Relaxed structures from a DFT study of interstitial H near the interface of HfO2/SiO2 on Si(110)

They can include metastable forms and reference structures, such as a clean host or a free molecule. Learned potentials proposed many of the starting structures, and made any amorphous part.

A periodic cell (H5Hf34O130Si122, charge -1), relaxed in HSE06:
291
Lattice="10.8885 0 0 0 11.549 0 -0.6497 0.8591 35.8661" pbc="T T T"
Si 2.359 5.793 0.164
Si 7.977 5.968 0.226
Si 6.721 3.917 0.312
Si 1.136 7.853 0.294
Si 6.656 7.934 0.269
Si 2.501 9.811 0.259
Si 7.846 9.991 0.365
Si 6.446 0.341 0.517
Si 8.06 2.002 0.507
Si 2.542 2.081 0.485
Si 1.188 0.171 0.571
Si 1.066 3.886 0.552
Si 3.883 5.919 2.078
Si 9.293 5.941 2.238
Si 5.258 7.865 2.19
Si 3.844 9.76 2.231
Si 5.324 4.032 2.255
Si 10.682 7.876 2.263
Si 9.284 9.812 2.281
Si 5.137 0.168 2.401
Si 3.897 2.145 2.381
Si 9.391 2.063 2.415
Si 10.65 4.02 2.45
Si 10.718 0.133 2.456
Si 2.554 5.955 4.108
Si 6.603 0.153 4.236
Si 6.624 4.042 4.212
Si 7.974 5.965 4.186
Si 1.148 7.859 4.193
Si 6.578 7.858 4.16
Si 2.527 9.763 4.201
Si 7.954 9.773 4.217
Si 1.209 0.157 4.302
Si 2.504 2.131 4.266
Si 7.945 2.088 4.254
Si 1.166 4.061 4.306
Si 5.244 0.176 6.14
Si 3.9 2.115 6.15
Si 5.253 4.042 6.122
Si 3.878 5.955 6.086
Si 9.324 5.966 6.12
Si 5.245 7.867 6.094
Si 10.708 7.87 6.139
Si 3.9 9.789 6.125
Si 9.326 9.787 6.142
Si 10.688 0.171 6.158
Si 9.332 2.107 6.171
Si 10.687 4.046 6.217
Si 6.607 4.038 8.047
Si 7.958 5.971 8.028
Si 6.578 7.875 8.023
Si 1.198 11.729 8.024
Si 2.545 2.118 8.069
Si 7.97 2.116 8.098
Si 1.179 4.036 8.133
Si 2.549 5.949 8.059
Si 1.198 7.888 8.052
Si 2.554 9.807 8.065
Si 7.945 9.794 8.06
Si 6.6 11.738 8.056
Si 9.389 5.991 9.89
Si 5.22 7.88 9.947
Si 10.674 11.722 9.863
Si 3.867 2.132 10.016
Si 9.379 2.116 10.004
Si 5.282 4.023 9.992
Si 3.889 5.926 10.022
Si -0.163 7.913 9.96
Si 3.881 9.82 10.031
Si 9.326 9.811 9.968
Si 5.24 11.745 9.969
Si 10.7 4.067 10.062
Si 1.101 11.733 11.747
Si 2.344 2.172 11.843
Si 6.835 4.022 11.786
Si 8.067 6 11.783
Si 6.681 7.879 11.769
Si 6.645 11.767 11.839
Si 1.22 7.87 11.87
Si 8.014 9.824 11.932
Si 8.083 2.055 11.967
Si 2.523 5.943 11.978
Si 2.499 9.845 11.976
Si 1.004 4.074 12.116
Si 5.352 4.109 13.508
Si 5.132 0.446 13.591
Si 3.815 2.355 13.586
Si 5.373 8.018 13.674
Si -0.151 11.73 13.695
Si 4.058 6.017 13.785
Si 9.261 6.008 13.786
Si -0.092 7.794 13.785
Si 9.476 9.701 13.835
Si 4.086 9.931 13.753
Si 9.198 1.911 14.098
Si 10.417 4.003 14.133
O 1.212 0.354 14.656
H 5.865 0.701 14.831
H 8.262 6.213 14.87
O 6.359 8.357 14.938
O 3.28 2.799 15.11
O 5.618 3.969 15.171
O 0.824 7.818 15.179
O 3.497 5.486 15.268
O 8.741 9.349 15.269
O 8.231 1.5 15.387
O 3.885 9.722 15.383
O 0.218 4.244 15.632
Si 4.099 4.047 15.834
Si 7.262 9.256 15.93
O 6.848 10.822 16.085
Si 1.251 11.565 16.227
O 0.436 10.175 16.34
Si 7.621 0.606 16.627
Si 0.921 8.648 16.558
Si 3.447 9.938 16.907
O 2.699 11.376 16.896
O 0.517 1.17 17.015
Si -0.162 4.524 17.172
O 2.415 8.708 17.173
O 9.368 5.403 17.313
O 7.166 8.534 17.346
O 4.047 3.944 17.415
O 6.545 1.44 17.523
O 8.798 11.671 17.622
O -0.052 8.072 17.674
O 10.415 3.184 18.007
O 1.013 5.3 17.959
O 4.512 9.973 18.119
Si 0.491 1.964 18.4
O 7.052 5.945 18.628
Si 8.64 5.803 18.681
O 1.945 2.359 19
Si 6.536 1.858 19.101
O 8.989 7.378 19.13
Hf 6.87 7.995 19.2
Si 10.486 8.048 19.233
O 7.304 3.237 19.297
Hf 3.669 3.79 19.351
Hf 9.124 11.172 19.496
O -0.09 1.052 19.636
Si 1.229 5.571 19.567
O 5.026 2.108 19.73
O 4.818 8.008 19.724
Si 4.261 9.576 19.7
O 2.812 5.602 19.769
O 10.393 9.493 19.949
O 7.723 9.685 19.885
O 7.293 0.688 19.977
O 9.013 5.032 20.048
O 0.586 7.016 19.965
O 2.768 9.854 20.176
O 0.569 4.395 20.445
O 5.028 4.874 20.486
Hf 7.01 4.622 20.698
O 5.268 10.266 20.757
O 6.733 6.789 21.002
Hf 1.636 1.517 21.07
O 3.012 3.02 21.131
Hf 4.548 6.725 21.496
O 9.068 11.342 21.522
Hf 6.949 10.862 21.665
O 3.205 0.538 21.75
Hf 4.618 2.137 21.933
Hf 10.108 4.69 21.915
O 6.41 3.129 22.014
O 0.75 11.255 22.002
O 9.578 7.55 22.061
O 3.136 8.023 22.072
Hf 2.528 10.053 22.198
Hf 10.041 9.509 22.255
O 8.113 5.109 22.46
O 9.439 2.898 22.637
O 7.817 9.294 22.605
O 5.729 0.608 22.705
O 1.048 2.206 22.834
O 3.469 5.6 22.826
Hf 7.784 7.203 22.796
O 0.544 5.599 22.952
O 0.987 8.831 22.977
O 5.659 7.485 23.111
Hf 10.172 0.934 23.222
Hf 1.812 7.006 23.499
Hf 7.568 2.928 23.725
O 8.252 0.979 23.839
O 3.914 2.817 23.761
O 3.827 10.123 23.776
O 9.815 10.567 23.906
O 6.059 4.641 24.368
Hf 4.088 4.797 24.542
Hf 4.883 8.602 24.64
O 6.299 10.282 24.633
O 8.402 6.78 24.692
Hf 5.014 11.938 24.706
Hf 1.892 2.306 24.78
O 3.386 7.171 24.847
O 0.162 1.195 25.018
O 3.072 0.791 25.221
O 6.394 1.88 25.205
O 2.14 4.293 25.246
O 8.327 3.759 25.376
O 0.741 6.845 25.358
Hf 8.214 10.717 25.392
Hf 7.211 5.485 25.893
O 5.937 7.087 25.937
O 9.519 9.276 25.95
Hf 9.832 7.416 26.108
O 8.843 0.77 26.528
O 4.003 5.365 26.605
O 4.553 9.131 26.615
O 4.99 11.607 26.669
Hf 1.821 5.675 26.843
O 1.524 2.025 26.897
Hf 7.544 2.44 26.903
O 7.341 10.153 27.105
Hf -0.051 12.076 27.102
O 4.163 2.522 27.161
O 6.412 4.172 27.233
O 8.586 6.212 27.277
Hf 4.552 7.254 27.441
O 1.695 10.812 27.355
Hf 3.24 0.8 27.451
O 0.229 4.717 27.612
O 2.533 7.488 27.671
H 8.885 3.542 27.861
O -0.073 7.509 27.884
Hf 5.659 10.199 27.966
Hf 4.587 4.029 28.286
Hf 1.165 9.013 28.285
O 2.589 4.487 28.438
O -0.517 10.432 28.469
O -0.313 1.664 28.602
O 6.728 1.757 28.58
Hf 1.108 3.058 28.715
Hf 9.564 5.417 28.888
O 5.411 8.434 28.934
O 5.035 5.962 28.974
O 4.265 11.388 29.084
O 2.579 1.765 29.356
O 8.048 11.382 29.614
Si 9.458 10.622 29.803
Si 7.259 1.19 29.998
O 8.029 4.689 29.951
O 1.7 8.936 30.13
O 0.083 4.196 30.151
O 4.713 3.226 30.301
O 9.029 9.168 30.26
O 9.679 6.712 30.406
Hf 4.075 1.106 30.63
Hf 5.373 7.115 30.596
O 8.281 2.207 30.705
O 6.009 0.851 30.949
O -0.515 11.376 30.899
O 7.202 7.464 31.121
Si 8.766 7.831 31.095
Si 8.074 3.727 31.224
O 3.968 8.264 31.33
Si 2.39 8.409 31.503
Si -0.015 3.799 31.733
Si 5.138 3.975 31.716
O 4.792 5.519 31.694
O 0.364 2.223 31.761
O 1.735 6.988 31.933
O 6.706 3.793 32.075
Si -0.268 0.781 32.155
O 9.346 4.047 32.204
O 3.261 11.742 32.175
O 1.069 4.585 32.647
O 9.138 8.232 32.63
O 2.072 9.416 32.719
O 4.309 3.047 32.802
O 9.226 0.98 32.952
O 0.806 11.636 33.131
Si 1.26 6.109 33.181
Si 2.264 10.951 33.157
O -0.195 6.506 33.747
Si 9.576 7.619 34.025
Si 4.291 3.005 34.427
Si 8.924 1.074 34.517
O 2.253 6.319 34.477
O 2.719 10.9 34.733
O 8.342 6.912 34.805
O 8.108 2.418 34.931
O 5.06 4.351 34.938
H 5.1 8.788 34.949
O 8.144 11.262 34.945
O 4.989 1.649 34.997
O 2.763 3.012 34.95
O 10.234 8.77 34.963
O -0.547 1.203 35.243
H -0.542 4.549 35.299

A periodic cell (H9Hf68O260Si244, charge +1), relaxed in HSE06:
581
Lattice="10.8885 11.549 0 -10.8885 11.549 0 -0.6497 0.8591 35.8661" pbc="T T T"
Si 2.404 5.856 0.193
Si 2.4 17.41 0.191
Si -2.866 5.996 0.304
Si 1.179 7.909 0.338
Si -4.171 7.974 0.271
Si 6.711 7.976 0.274
Si -8.341 9.863 0.259
Si 2.545 9.863 0.266
Si -2.981 10.037 0.344
Si 7.904 10.039 0.343
Si -2.869 17.551 0.297
Si 1.175 19.462 0.333
Si -4.123 15.513 0.364
Si 6.765 15.51 0.363
Si -4.384 11.929 0.532
Si 6.501 11.931 0.526
Si -2.78 13.6 0.531
Si 8.109 13.597 0.526
Si -8.294 13.687 0.473
Si 2.59 13.688 0.476
Si 1.115 3.943 0.552
Si -9.651 11.777 0.566
Si 1.234 11.778 0.563
Si 1.114 15.495 0.552
Si 3.93 5.964 2.094
Si 3.93 17.514 2.091
Si -5.579 7.908 2.191
Si 5.306 7.909 2.194
Si -6.997 9.798 2.23
Si 3.89 9.8 2.235
Si -1.549 5.979 2.291
Si -0.167 7.917 2.296
Si -1.557 9.854 2.273
Si -5.536 15.617 2.281
Si 5.352 15.617 2.28
Si -1.55 17.53 2.284
Si -0.169 19.469 2.292
Si -1.56 21.406 2.272
Si -1.449 2.099 2.428
Si -5.706 11.755 2.406
Si 5.182 11.756 2.404
Si -1.448 13.649 2.43
Si -6.955 13.727 2.383
Si 3.933 13.727 2.384
Si -0.12 0.172 2.455
Si -0.192 4.056 2.455
Si -0.122 11.721 2.453
Si -0.193 15.607 2.455
Si 2.591 5.987 4.12
Si 2.591 17.538 4.117
Si -2.882 5.996 4.219
Si -4.269 7.894 4.167
Si 1.19 7.892 4.216
Si 6.618 7.895 4.168
Si -8.32 9.795 4.201
Si -2.894 9.81 4.212
Si 2.567 9.795 4.205
Si 7.994 9.81 4.212
Si -4.247 11.735 4.245
Si 6.64 11.736 4.244
Si -4.228 15.622 4.231
Si 6.66 15.621 4.231
Si -2.882 17.546 4.215
Si 1.189 19.442 4.213
Si 1.208 4.089 4.312
Si -9.64 11.734 4.308
Si 1.248 11.735 4.306
Si -8.346 13.707 4.271
Si -2.905 13.67 4.264
Si 2.541 13.708 4.271
Si 7.983 13.669 4.263
Si 1.209 15.64 4.312
Si -1.528 5.988 6.144
Si 3.915 5.979 6.096
Si -5.609 7.892 6.099
Si 5.279 7.892 6.101
Si -6.953 9.814 6.127
Si -1.529 9.811 6.143
Si 3.936 9.814 6.13
Si -5.61 11.749 6.148
Si 5.278 11.749 6.148
Si -5.604 15.612 6.135
Si 5.284 15.612 6.135
Si -1.529 17.537 6.141
Si 3.915 17.529 6.095
Si -1.529 21.36 6.143
Si -1.522 2.13 6.18
Si -0.167 4.067 6.222
Si -0.15 7.894 6.153
Si -0.169 11.743 6.159
Si 10.72 11.742 6.161
Si -6.954 13.686 6.157
Si -1.521 13.679 6.18
Si 3.934 13.686 6.156
Si -0.167 15.618 6.221
Si -0.15 19.443 6.151
Si -2.902 5.984 8.043
Si -4.279 7.89 8.029
Si 6.609 7.89 8.031
Si -9.663 11.745 8.028
Si 1.226 11.745 8.026
Si -2.902 17.533 8.042
Si 1.209 4.051 8.14
Si 2.577 5.966 8.065
Si 1.23 7.904 8.06
Si -8.306 9.824 8.062
Si -2.915 9.81 8.059
Si 2.582 9.824 8.064
Si 7.973 9.81 8.06
Si -4.257 11.754 8.063
Si 6.632 11.754 8.063
Si -8.316 13.682 8.073
Si -2.89 13.681 8.105
Si 2.572 13.682 8.072
Si 7.998 13.68 8.105
Si -4.252 15.601 8.061
Si 1.209 15.601 8.139
Si 6.636 15.602 8.059
Si 2.577 17.515 8.063
Si 1.229 19.454 8.059
Si -1.475 5.998 9.903
Si -5.644 7.887 9.949
Si -0.192 11.73 9.862
Si -1.475 17.547 9.902
Si -0.193 23.279 9.864
Si -1.486 2.124 10.011
Si 3.912 5.932 10.029
Si -0.139 7.918 9.963
Si 5.244 7.886 9.951
Si -6.98 9.827 10.025
Si -1.536 9.817 9.966
Si 3.909 9.827 10.027
Si -5.624 11.754 9.973
Si 5.264 11.754 9.973
Si -6.998 13.687 10.021
Si -1.484 13.673 10.011
Si 3.891 13.688 10.019
Si -5.585 15.578 10.001
Si 5.304 15.579 9.999
Si 3.913 17.482 10.027
Si -0.14 19.468 9.963
Si -1.537 21.366 9.968
Si -0.163 4.072 10.068
Si -0.163 15.622 10.068
Si -9.769 11.733 11.748
Si 1.122 11.733 11.745
Si -2.804 6 11.79
Si -4.187 7.881 11.773
Si 6.699 7.879 11.777
Si -4.221 11.77 11.844
Si 6.665 11.77 11.846
Si 2.367 13.718 11.845
Si -4.037 15.574 11.796
Si 6.853 15.573 11.795
Si -2.805 17.549 11.789
Si 1.241 7.866 11.871
Si -2.858 9.826 11.925
Si 8.027 9.825 11.925
Si -8.522 13.718 11.85
Si 1.24 19.415 11.871
Si 2.541 5.939 11.983
Si -8.375 9.844 11.957
Si 2.516 9.843 11.961
Si -2.787 13.609 11.971
Si 8.102 13.608 11.973
Si 2.542 17.489 11.98
Si 1.027 4.069 12.122
Si 1.028 15.618 12.121
Si -5.516 15.652 13.524
Si 5.372 15.652 13.519
Si -5.737 11.982 13.593
Si 5.15 11.983 13.598
Si -7.05 13.893 13.594
Si 3.836 13.893 13.59
Si -5.512 8.01 13.667
Si 5.377 8.005 13.674
Si -6.799 9.924 13.726
Si 4.093 9.921 13.734
Si -0.138 11.713 13.688
Si -0.142 23.256 13.691
Si -1.614 5.991 13.792
Si 4.067 6.004 13.793
Si -0.086 7.779 13.773
Si -1.403 9.689 13.823
Si -1.612 17.54 13.791
Si 4.069 17.556 13.789
Si -0.087 19.329 13.773
Si -1.41 21.233 13.823
Si -1.673 1.896 14.101
Si -0.451 3.988 14.139
Si -1.673 13.447 14.098
Si -0.451 15.538 14.138
O -9.673 11.848 14.67
O 1.222 11.869 14.664
H -5.018 12.222 14.845
H 5.869 12.234 14.848
H -2.601 6.202 14.887
H -2.599 17.75 14.888
O -4.55 8.344 14.957
O 6.338 8.328 14.968
O -7.591 14.331 15.125
O 3.293 14.334 15.119
O 0.82 7.789 15.179
O -5.254 15.51 15.193
O 5.633 15.51 15.189
O 0.813 19.348 15.183
O 3.509 5.476 15.286
O -2.15 9.343 15.261
O 3.508 17.028 15.281
O -2.15 20.878 15.263
O -7.05 9.713 15.353
O 3.839 9.704 15.36
O -2.642 13.024 15.395
O 8.246 13.02 15.396
O 0.237 4.226 15.65
O 0.233 15.776 15.652
Si -6.777 15.584 15.835
Si 4.109 15.585 15.828
Si -3.622 9.236 15.92
Si 7.266 9.226 15.925
O -4.044 10.794 16.12
O 6.844 10.786 16.11
Si -9.653 11.525 16.238
Si 1.244 11.528 16.228
O 0.422 10.144 16.358
O 0.411 21.692 16.39
Si 0.91 8.616 16.551
Si -3.272 12.14 16.62
Si 7.615 12.13 16.617
Si 0.908 20.163 16.561
Si -7.461 9.903 16.878
Si 3.428 9.9 16.885
O -8.21 11.339 16.927
O 2.683 11.34 16.924
O -10.393 12.689 17.014
O 0.494 12.678 17.017
Si -0.137 4.498 17.185
O 2.401 8.671 17.179
Si -0.143 16.04 17.187
O 2.406 20.218 17.172
O -3.701 8.494 17.34
O -1.492 5.38 17.352
O 7.19 8.496 17.352
O -6.839 15.474 17.428
O 4.045 15.473 17.421
O -1.496 16.922 17.363
O -4.348 12.977 17.524
O 6.535 12.961 17.521
O 8.781 11.647 17.639
O -2.104 11.659 17.642
O -0.068 8.035 17.671
O -0.051 19.562 17.687
O -0.472 3.166 18.032
O 1.049 5.254 17.991
O -0.477 14.705 18.028
O 1.046 16.788 17.999
O -6.381 9.91 18.085
O 4.507 9.91 18.093
Si 0.473 1.927 18.395
Si 0.47 13.469 18.393
O -3.84 5.884 18.639
Si -2.25 5.754 18.703
Si -2.249 17.296 18.717
O -3.838 17.429 18.658
O -8.96 13.863 19.007
O 1.927 13.853 19.004
Si 6.517 13.347 19.099
Si -4.371 13.357 19.104
O -1.913 7.33 19.157
Hf -4.039 7.936 19.159
Si -0.416 8.007 19.222
O -1.909 18.873 19.166
Hf -4.031 19.486 19.173
Si -0.41 19.545 19.237
O 7.302 14.713 19.339
Hf -7.242 15.271 19.336
Hf 3.644 15.261 19.325
O -3.578 14.716 19.357
Hf -1.776 11.142 19.489
Hf 9.122 11.131 19.486
O -0.109 1.014 19.638
Si 1.242 5.553 19.591
Si -6.677 9.476 19.637
O -0.114 12.566 19.644
Si 1.235 17.08 19.6
O -6.122 7.904 19.654
O 4.779 7.915 19.676
Si 4.224 9.488 19.651
O -5.878 13.614 19.748
O 5.007 13.602 19.742
O 2.828 5.577 19.827
O 2.822 17.114 19.833
O -3.181 9.626 19.872
O 7.716 9.62 19.894
O 0.585 6.997 19.975
O -0.526 9.441 19.967
O -3.632 12.162 19.966
O 7.265 12.163 19.968
O 0.575 18.519 19.995
O -0.514 20.983 19.969
O -1.904 4.99 20.088
O -8.165 9.793 20.122
O 2.734 9.797 20.136
O -1.896 16.534 20.102
O 0.566 4.393 20.481
O 0.569 15.905 20.482
O -5.877 16.33 20.515
O 5.01 16.324 20.487
Hf -3.902 4.552 20.712
O -5.673 10.121 20.724
O 5.232 10.143 20.727
Hf -3.899 16.102 20.733
O -4.207 6.719 21.007
O -4.194 18.27 21.025
Hf -9.274 13.007 21.057
Hf 1.604 13.02 21.061
O -7.891 14.496 21.124
O 2.993 14.497 21.123
Hf 4.488 6.648 21.417
Hf 4.478 18.181 21.393
O -1.868 11.292 21.538
O 9.036 11.29 21.527
Hf -3.992 10.75 21.578
Hf 6.913 10.767 21.596
O -7.712 12.029 21.795
O 3.16 12.033 21.788
Hf -0.801 4.685 21.925
Hf -0.799 16.185 21.929
O 3.095 7.976 22.042
O -10.165 11.199 21.979
O 0.711 11.208 21.987
Hf 4.589 13.644 21.951
Hf -6.298 13.656 21.966
O 3.085 19.508 22.017
O -1.358 7.429 22.095
Hf -8.408 9.995 22.128
Hf 2.474 9.999 22.137
O -4.499 14.611 22.078
O 6.379 14.612 22.057
O -1.35 19.015 22.117
Hf -0.916 9.415 22.216
Hf -0.899 20.992 22.234
O -2.832 5.027 22.52
O -2.809 16.574 22.53
O -3.11 9.198 22.577
O -5.226 12.008 22.622
O 5.643 12.008 22.628
O -3.102 20.773 22.619
O -1.446 2.898 22.7
O -1.459 14.401 22.706
O 1.007 2.157 22.808
O 3.393 5.588 22.797
Hf -3.174 7.116 22.804
O 1.002 13.714 22.828
O 3.393 17.118 22.785
Hf -3.158 18.676 22.815
O 0.932 8.779 22.926
O 0.948 20.332 22.938
O 0.515 5.559 22.999
O 0.505 17.093 22.991
O -5.297 7.383 23.101
O 5.602 7.399 23.115
Hf -0.756 12.403 23.222
Hf 10.131 12.438 23.217
Hf 1.778 18.523 23.427
Hf 1.776 6.985 23.454
O -7.138 14.448 23.714
O 3.744 14.43 23.711
Hf 7.571 14.456 23.739
O -7.113 10.007 23.756
O 3.761 10.032 23.771
Hf -3.319 14.438 23.769
O -1.11 10.471 23.882
O 8.217 12.527 23.855
O -1.086 22.061 23.894
O -2.638 12.509 23.954
O -4.919 16.219 24.474
O 5.973 16.229 24.455
Hf -6.886 16.386 24.526
Hf 4.013 16.385 24.519
Hf -6.015 8.482 24.612
Hf 4.859 8.495 24.62
O -4.618 10.12 24.626
O 6.256 10.136 24.633
Hf -5.95 11.663 24.556
Hf 4.946 11.684 24.572
Hf -8.996 13.854 24.72
Hf 1.911 13.851 24.71
O -2.557 6.721 24.753
O 3.32 7.119 24.845
O -4.847 13.404 24.806
O 6.049 13.415 24.813
O -2.568 18.243 24.758
O 3.316 18.636 24.835
O 0.242 12.624 24.999
O -10.715 12.725 24.999
O -7.786 12.331 25.238
O 2.08 4.285 25.262
O 3.118 12.354 25.288
O 2.1 15.81 25.288
O 0.675 6.818 25.373
Hf 8.255 10.543 25.379
Hf -2.617 10.565 25.401
O 0.689 18.355 25.353
O -2.939 3.514 25.641
O -2.958 15.052 25.667
Hf -3.732 5.443 26.002
O -5.022 7.087 25.995
O -1.216 9.221 26.006
Hf -3.757 16.988 26.027
O -5.033 18.631 26.008
O -1.244 20.735 25.965
Hf -1.103 7.343 26.126
Hf -1.102 18.87 26.101
O -1.925 12.016 26.502
O 8.865 12.033 26.451
O -6.387 9.228 26.582
O 4.496 9.231 26.599
O -5.694 11.805 26.616
O 5.227 11.806 26.642
O 3.886 5.413 26.656
Hf -4.498 13.888 26.742
Hf 6.462 13.875 26.744
O 3.912 16.965 26.659
Hf 1.744 5.674 26.796
Hf 1.784 17.28 26.771
O -9.305 13.608 26.877
O 1.521 13.584 26.942
Hf -0.048 12.04 27.002
Hf -11.015 12.089 27.03
O -3.537 9.924 27.078
O 7.349 9.875 27.067
O -6.505 14.116 27.219
O 4.408 14.118 27.226
O -2.315 6.143 27.329
O -2.295 17.676 27.328
O -9.169 10.842 27.362
O 1.728 10.834 27.36
Hf -7.672 12.352 27.399
Hf 3.266 12.361 27.429
O -4.663 15.808 27.437
O 6.262 15.806 27.413
Hf 4.446 7.344 27.461
Hf -6.414 7.353 27.463
O 0.13 4.693 27.572
O 2.428 7.542 27.611
O 0.2 16.263 27.576
O 2.455 19.11 27.608
Hf -5.199 10.234 27.903
Hf 5.711 10.211 27.918
O -0.154 7.445 28.002
O -0.129 18.988 27.969
Hf 1.118 9.026 28.288
Hf 1.113 20.608 28.274
Hf -6.512 15.752 28.429
Hf 4.467 15.756 28.431
O -0.457 1.783 28.453
O 2.438 4.556 28.469
O -0.479 10.501 28.5
O -4.053 13.042 28.455
O 6.819 13.133 28.515
O -0.487 13.412 28.502
O 2.508 16.156 28.503
O -0.503 22.023 28.469
Hf 1.016 3.052 28.699
Hf 1.159 14.705 28.702
O -5.553 8.53 28.932
O 5.342 8.505 28.932
Hf -1.134 5.677 28.989
O -6.617 11.449 29.009
O 4.271 11.446 29.025
Hf -1.096 17.254 28.969
O -6.002 17.621 29.034
O 4.954 17.632 29.024
H -1.263 13.473 29.086
O -8.291 13.373 29.267
O 2.64 13.412 29.279
O -2.644 4.619 29.736
O -2.832 11.241 29.736
O 8.051 11.272 29.703
O -2.602 16.163 29.692
Si -1.355 22.203 29.848
Si -1.341 10.634 29.874
Si -3.599 12.649 29.944
Si 7.315 12.688 29.974
O 0.183 4.344 30.134
O 1.764 8.957 30.083
O 0.199 15.864 30.135
O 1.745 20.517 30.073
O -6.238 14.84 30.315
O 4.7 14.854 30.324
O -1.531 9.166 30.402
O -1.582 20.727 30.361
O -2.498 13.724 30.464
Hf 5.382 7.226 30.634
Hf -5.512 7.251 30.637
Hf -6.815 12.695 30.584
Hf 4.116 12.697 30.615
O 8.329 13.74 30.626
O -1.146 18.287 30.647
O -1.171 6.723 30.666
O -0.451 11.556 30.85
O 6.031 12.445 30.916
O -4.867 12.486 30.899
O -0.448 23.066 30.858
O -3.651 7.638 30.997
Si -2.697 15.263 31.013
O -3.64 19.141 30.988
Si -2.716 3.738 31.08
Si -2.084 7.91 31.232
Si -2.081 19.466 31.21
O -6.899 8.401 31.373
O 4.009 8.38 31.387
Si 2.417 8.477 31.504
Si 2.398 20.042 31.494
O 0.433 2.324 31.644
Si 0.053 3.904 31.709
O 0.454 13.866 31.683
Si 0.061 15.441 31.718
Si -5.677 15.567 31.707
Si 5.204 15.608 31.728
O -5.961 17.127 31.703
O 4.867 17.159 31.695
O -4.082 15.338 31.81
O 1.808 7.037 31.916
O 6.796 15.445 31.897
O 1.794 18.598 31.909
O -1.498 4.079 32.112
O -7.597 11.779 32.122
O 3.289 11.788 32.137
Si -11.104 12.457 32.134
O -1.504 15.588 32.076
Si -0.208 12.452 32.159
O 1.106 4.666 32.661
O 2.023 9.508 32.667
O 1.097 16.226 32.661
O 1.998 21.067 32.66
O -1.922 8.313 32.785
O -6.445 14.656 32.824
O 4.424 14.673 32.821
O -1.908 19.873 32.762
O -1.609 12.671 32.929
O 9.289 12.661 32.934
Si -8.606 11.029 33.144
O -10.022 11.79 33.108
O 0.857 11.752 33.119
Si 1.293 6.199 33.189
Si 2.292 11.019 33.154
Si 1.284 17.763 33.185
O -0.177 6.627 33.665
O -0.189 18.176 33.663
Si -1.306 7.67 34.111
Si -1.313 19.231 34.097
O 2.273 6.416 34.479
Si -1.924 12.707 34.514
Si 8.969 12.7 34.513
Si -6.52 14.615 34.457
Si 4.361 14.62 34.456
O 2.266 17.976 34.473
O -8.142 10.937 34.702
O 2.752 10.935 34.713
O -2.453 6.871 34.914
H -5.718 8.799 34.943
H 5.163 8.801 34.947
O -2.707 11.339 34.903
O 8.179 11.334 34.903
O -2.734 14.048 34.934
O 8.156 14.041 34.933
O -8.062 14.625 34.935
O 2.819 14.628 34.935
O -2.47 18.441 34.895
O -0.623 8.827 35.009
O -5.84 13.247 35.008
O 5.043 13.252 35.002
O -5.755 15.962 34.953
O 5.126 15.967 34.954
O -0.625 20.381 35.002
O -0.5 1.246 35.233
O -0.496 12.803 35.221
H -0.476 4.631 35.278
H -0.478 16.182 35.278
